Relaxed surfaces of Mg3B4 (P63/mmc)

Miller indices refer to the conventional cell with roughly a = 3.1 Å, c = 18.9 Å. A slab's termination, or an adsorbate's site, needn't be the most stable one. Unless it was free, the lattice is the bulk crystal's, which may come from another functional.

A (0001) slab (8 B and 6 Mg atoms), relaxed in r2SCAN:
14
Lattice="3.1042 0 0 -1.5521 2.6883 0 0 0 30.5602" pbc="T T F"
Mg 1.552 0.896 7.146
B 0 0 8.812
B 0 1.792 8.81
Mg 1.552 0.896 10.549
B 0 0 12.277
B 0 1.792 12.281
Mg 1.552 0.896 13.918
Mg 0 1.792 16.643
B 0 0 18.283
B 1.552 0.896 18.279
Mg 0 1.792 20.012
B 0 0 21.749
B 1.552 0.896 21.75
Mg 0 1.792 23.415

A (0001) slab with H added as an adsorbate (32 B, 1 H and 24 Mg atoms), relaxed in r2SCAN with the first 28 atoms held:
57
Lattice="6.2083 0 0 -3.1042 5.3766 0 0 0 30.5602" pbc="T T F"
Mg 1.552 0.896 5.896
Mg 4.656 0.896 5.896
Mg 0 3.584 5.896
Mg 3.104 3.584 5.896
B 0 0 7.562
B 3.104 0 7.562
B 0 1.792 7.56
B 3.104 1.792 7.56
B -1.552 2.688 7.562
B 1.552 2.688 7.562
B -1.552 4.48 7.56
B 1.552 4.48 7.56
Mg 1.552 0.896 9.299
Mg 4.656 0.896 9.299
Mg 0 3.584 9.299
Mg 3.104 3.584 9.299
B 0 0 11.027
B 3.104 0 11.027
B 0 1.792 11.031
B 3.104 1.792 11.031
B -1.552 2.688 11.027
B 1.552 2.688 11.027
B -1.552 4.48 11.031
B 1.552 4.48 11.031
Mg 1.552 0.896 12.668
Mg 4.656 0.896 12.668
Mg 0 3.584 12.668
Mg 3.104 3.584 12.668
Mg 0.014 1.803 15.393
Mg 3.119 1.801 15.391
Mg -1.535 4.487 15.393
Mg 1.564 4.487 15.393
B 0.015 0.009 17.033
B 3.119 0.01 17.039
B 1.568 0.905 17.031
B 4.671 0.905 17.03
B -1.538 2.696 17.039
B 1.568 2.697 17.039
B 0.015 3.593 17.027
B 3.119 3.592 17.03
Mg 0.015 1.804 18.763
Mg 3.119 1.801 18.779
Mg -1.534 4.488 18.763
Mg 1.564 4.488 18.763
B 0.015 0.009 20.455
B 1.559 0.9 20.504
B 4.68 0.9 20.505
B -1.528 2.702 20.516
B 1.558 2.702 20.516
B 0.015 3.593 20.502
B 3.119 3.602 20.505
B 0.015 5.375 20.516
Mg 3.12 1.801 22.133
Mg 0.016 1.754 22.192
Mg -1.577 4.513 22.192
Mg 1.608 4.513 22.192
H 0.016 0.009 23.22

A (0001) slab with CH3 added as an adsorbate (32 B, 1 C, 3 H and 24 Mg atoms), relaxed in r2SCAN with the first 28 atoms held:
60
Lattice="6.2083 0 0 -3.1042 5.3766 0 0 0 30.5602" pbc="T T F"
Mg 1.552 0.896 5.896
Mg 4.656 0.896 5.896
Mg 0 3.584 5.896
Mg 3.104 3.584 5.896
B 0 0 7.562
B 3.104 0 7.562
B 0 1.792 7.56
B 3.104 1.792 7.56
B -1.552 2.688 7.562
B 1.552 2.688 7.562
B -1.552 4.48 7.56
B 1.552 4.48 7.56
Mg 1.552 0.896 9.299
Mg 4.656 0.896 9.299
Mg 0 3.584 9.299
Mg 3.104 3.584 9.299
B 0 0 11.027
B 3.104 0 11.027
B 0 1.792 11.031
B 3.104 1.792 11.031
B -1.552 2.688 11.027
B 1.552 2.688 11.027
B -1.552 4.48 11.031
B 1.552 4.48 11.031
Mg 1.552 0.896 12.668
Mg 4.656 0.896 12.668
Mg 0 3.584 12.668
Mg 3.104 3.584 12.668
Mg -0.002 1.791 15.394
Mg 3.107 1.791 15.394
Mg -1.552 4.48 15.394
Mg 1.552 4.483 15.394
B 1.552 0.896 17.029
B 4.656 0.896 17.031
B -1.552 2.689 17.04
B 1.552 2.688 17.033
B 0 3.584 17.029
B 3.104 3.584 17.029
B -3.103 5.376 17.04
B -0.001 5.376 17.04
Mg 0.001 1.793 18.757
Mg 3.103 1.793 18.757
Mg -1.552 4.48 18.772
Mg 1.552 4.479 18.757
B 1.552 2.688 20.45
B 3.111 0.004 20.512
B 6.202 0.004 20.512
B 1.552 0.905 20.496
B 4.656 0.896 20.52
B 4.656 2.681 20.512
B 0.007 3.58 20.496
B 3.097 3.58 20.496
Mg -1.552 4.48 22.113
Mg 0.056 1.824 22.163
Mg 3.049 1.824 22.163
Mg 1.552 4.416 22.163
C 1.552 2.688 23.859
H 0.696 2.194 24.347
H 2.408 2.194 24.347
H 1.552 3.677 24.347

A (0001) slab with CH3 added as an adsorbate (32 B, 1 C, 3 H and 24 Mg atoms), relaxed in r2SCAN with the first 28 atoms held:
60
Lattice="6.2083 0 0 -3.1042 5.3766 0 0 0 30.5602" pbc="T T F"
Mg 1.552 0.896 5.896
Mg 4.656 0.896 5.896
Mg 0 3.584 5.896
Mg 3.104 3.584 5.896
B 0 0 7.562
B 3.104 0 7.562
B 0 1.792 7.56
B 3.104 1.792 7.56
B -1.552 2.688 7.562
B 1.552 2.688 7.562
B -1.552 4.48 7.56
B 1.552 4.48 7.56
Mg 1.552 0.896 9.299
Mg 4.656 0.896 9.299
Mg 0 3.584 9.299
Mg 3.104 3.584 9.299
B 0 0 11.027
B 3.104 0 11.027
B 0 1.792 11.031
B 3.104 1.792 11.031
B -1.552 2.688 11.027
B 1.552 2.688 11.027
B -1.552 4.48 11.031
B 1.552 4.48 11.031
Mg 1.552 0.896 12.668
Mg 4.656 0.896 12.668
Mg 0 3.584 12.668
Mg 3.104 3.584 12.668
Mg -0.013 1.785 15.394
Mg 3.095 1.785 15.394
Mg -1.563 4.474 15.394
Mg 1.541 4.477 15.394
B 1.54 0.889 17.032
B 4.645 0.89 17.027
B 1.54 2.681 17.032
B 4.644 2.682 17.038
B -0.012 3.578 17.032
B 3.092 3.578 17.032
B -0.013 5.369 17.039
B 3.093 5.369 17.038
Mg -0.013 1.785 18.757
Mg 3.092 1.785 18.758
Mg -1.564 4.474 18.774
Mg 1.539 4.474 18.758
B 6.184 0 20.513
B 1.538 0.9 20.5
B 4.642 0.888 20.501
B 1.54 2.681 20.457
B 4.644 2.668 20.513
B -0.003 3.57 20.5
B 3.078 3.569 20.5
B -0.002 5.375 20.514
Mg -1.568 4.471 22.078
Mg 0.036 1.813 22.185
Mg 3.042 1.808 22.185
Mg 1.535 4.419 22.185
C 1.524 2.672 23.907
H 1.525 1.677 24.377
H 0.663 3.17 24.377
H 2.386 3.17 24.375
